Relaxed crystal structures

Rb3Sb7 (R3m), relaxed in r2SCAN+rVV10:
{"group": "R3m", "cell": {"a": 11.987, "c": 9.868}, "sites": [["Rb", "9b", 0.7999, 0.2001, 0.8594], ["Sb", "3a", 0, 0, 0.2649], ["Sb", "9b", 0.1222, 0.8778, 0.1432], ["Sb", "9b", 0.0813, 0.9187, 0.8794]]}

Rb3Sb7 (R3), relaxed in r2SCAN+rVV10:
{"group": "R3", "cell": {"a": 8.925, "c": 20.831}, "sites": [["Rb", "3a", 0, 0, 0.2254], ["Rb", "3a", 0, 0, 0.4383], ["Rb", "3a", 0, 0, 0.6986], ["Sb", "3a", 0, 0, 0.0514], ["Sb", "9b", 0.2559, 0.2946, -0.0096], ["Sb", "9b", 0.179, 0.1974, 0.8645]]}

Rb3Sb7 (R-3), relaxed in r2SCAN+rVV10:
{"group": "R-3", "cell": {"a": 13.666, "c": 15.322}, "sites": [["Rb", "18f", 0.2544, 0.3312, 0.1874], ["Sb", "6c", 0, 0, 0.3716], ["Sb", "18f", 0.2053, 0.0547, 0.2893], ["Sb", "18f", 0.1372, 0.0341, 0.1169]]}

RbAlSb2 (P42/mnm), relaxed in r2SCAN+rVV10:
{"group": "P4_2/mnm", "cell": {"a": 5.865, "c": 16.067}, "sites": [["Rb", "4g", 0.282, 0.718, 0], ["Al", "4d", 0, 0.5, 0.25], ["Sb", "8j", 0.1736, 0.1736, 0.152]]}

RbAlSb2 (P-421m), relaxed in r2SCAN+rVV10:
{"group": "P-42_1m", "cell": {"a": 6.009, "c": 8.666}, "sites": [["Rb", "2b", 0, 0, 0.5], ["Al", "2a", 0, 0, 0], ["Sb", "4e", 0.1675, 0.6675, 0.1731]]}

RbAlSb2 (P42/ncm), relaxed in r2SCAN+rVV10:
{"group": "P4_2/ncm", "origin": 2, "cell": {"a": 5.881, "c": 16.56}, "sites": [["Rb", "4c", 0, 0, 0.5], ["Al", "4b", 0.75, 0.25, 0.75], ["Sb", "8i", 0.0761, 0.0761, 0.1555]]}

RbGaSb2 (P42/ncm), relaxed in r2SCAN+rVV10:
{"group": "P4_2/ncm", "origin": 2, "cell": {"a": 5.838, "c": 16.569}, "sites": [["Rb", "4c", 0, 0, 0.5], ["Ga", "4b", 0.75, 0.25, 0.75], ["Sb", "8i", 0.0753, 0.0753, 0.1563]]}

RbInSb2 (P42/ncm), relaxed in r2SCAN+rVV10:
{"group": "P4_2/ncm", "origin": 2, "cell": {"a": 6.099, "c": 16.907}, "sites": [["Rb", "4c", 0, 0, 0.5], ["In", "4b", 0.75, 0.25, 0.75], ["Sb", "8i", 0.0832, 0.0832, 0.1494]]}

RbInSb2 (I-42d), relaxed in r2SCAN+rVV10:
{"group": "I-42d", "cell": {"a": 6.08, "c": 33.137}, "sites": [["Rb", "8d", 0.2917, 0.25, 0.125], ["In", "4a", 0, 0, 0], ["In", "4b", 0, 0, 0.5], ["Sb", "16e", 0.1656, 0.6681, 0.0517]]}

RbAlSb2 (Cm), relaxed in r2SCAN+rVV10:
{"group": "Cm", "cell": {"a": 8.332, "b": 8.497, "c": 8.509, "beta": 104.61}, "sites": [["Rb", "4b", 0.12, 0.2826, 0.4797], ["Al", "4b", 0.2491, 0.2501, 0.0185], ["Sb", "2a", 0.2212, 0, 0.2051], ["Sb", "2a", 0.8749, 0, 0.206], ["Sb", "4b", 0.4515, 0.1673, 0.8333]]}

RbAlSb2 (P21), relaxed in r2SCAN+rVV10:
{"group": "P2_1", "cell": {"a": 5.847, "b": 5.924, "c": 8.575, "beta": 108.42}, "sites": [["Rb", "2a", 0.2297, 0, 0.031], ["Al", "2a", 0.2516, 0.2924, 0.4998], ["Sb", "2a", 0.1662, 0.6183, 0.6903], ["Sb", "2a", 0.4888, 0.4662, 0.306]]}

RbGaSb2 (Cc), relaxed in r2SCAN+rVV10:
{"group": "Cc", "cell": {"a": 8.288, "b": 8.288, "c": 16.683, "beta": 102.57}, "sites": [["Rb", "4a", 0.093, 0.1133, 0.2655], ["Rb", "4a", 0.1045, 0.5838, 0.2227], ["Ga", "4a", 0.25, 0.1407, -0.006], ["Ga", "4a", 0.2513, 0.6424, -0.006], ["Sb", "4a", 0.8689, 0.8909, 0.0881], ["Sb", "4a", 0.2146, 0.892, 0.0898], ["Sb", "4a", 0.9589, 0.5639, 0.8997], ["Sb", "4a", 0.9595, 0.2189, 0.8984]]}

RbAlSb2 (Cc), relaxed in r2SCAN+rVV10:
{"group": "Cc", "cell": {"a": 8.332, "b": 8.332, "c": 16.709, "beta": 102.94}, "sites": [["Rb", "4a", 0.093, 0.1172, 0.2645], ["Rb", "4a", 0.1077, 0.5864, 0.2284], ["Al", "4a", 0.2475, 0.1374, -0.0036], ["Al", "4a", 0.2497, 0.6386, -0.0036], ["Sb", "4a", 0.8686, 0.8872, 0.0914], ["Sb", "4a", 0.2142, 0.8884, 0.093], ["Sb", "4a", 0.9554, 0.5605, 0.9015], ["Sb", "4a", 0.9558, 0.2157, 0.8997]]}

RbAlSb2 (Pna21), relaxed in r2SCAN+rVV10:
{"group": "Pna2_1", "cell": {"a": 16.455, "b": 5.926, "c": 5.924}, "sites": [["Rb", "4a", 0.7804, 0.9318, 0.564], ["Al", "4a", 0, 0.749, 0.246], ["Sb", "4a", 0.9063, 0.0793, 0.0755], ["Sb", "4a", 0.9059, 0.4207, 0.417]]}
